Relaxed crystal structures

YbIrH3 (Pm-3m), relaxed in r2SCAN:
{"group": "Pm-3m", "cell": {"a": 3.653}, "sites": [["Yb", "1a", 0, 0, 0], ["Ir", "1b", 0.5, 0.5, 0.5], ["H", "3c", 0, 0.5, 0.5]]}

YbCoH3 (Pm-3m), relaxed in r2SCAN:
{"group": "Pm-3m", "cell": {"a": 3.507}, "sites": [["Yb", "1a", 0, 0, 0], ["Co", "1b", 0.5, 0.5, 0.5], ["H", "3c", 0, 0.5, 0.5]]}

YbZnH3 (Pm-3m), relaxed in r2SCAN:
{"group": "Pm-3m", "cell": {"a": 3.718}, "sites": [["Yb", "1a", 0, 0, 0], ["Zn", "1b", 0.5, 0.5, 0.5], ["H", "3c", 0, 0.5, 0.5]]}

YbRuH3 (Pm-3m), relaxed in r2SCAN:
{"group": "Pm-3m", "cell": {"a": 3.614}, "sites": [["Yb", "1a", 0, 0, 0], ["Ru", "1b", 0.5, 0.5, 0.5], ["H", "3c", 0, 0.5, 0.5]]}

Yb3AlC (Pm-3m), relaxed in r2SCAN:
{"group": "Pm-3m", "cell": {"a": 4.842}, "sites": [["Al", "1a", 0, 0, 0], ["C", "1b", 0.5, 0.5, 0.5], ["Yb", "3c", 0, 0.5, 0.5]]}
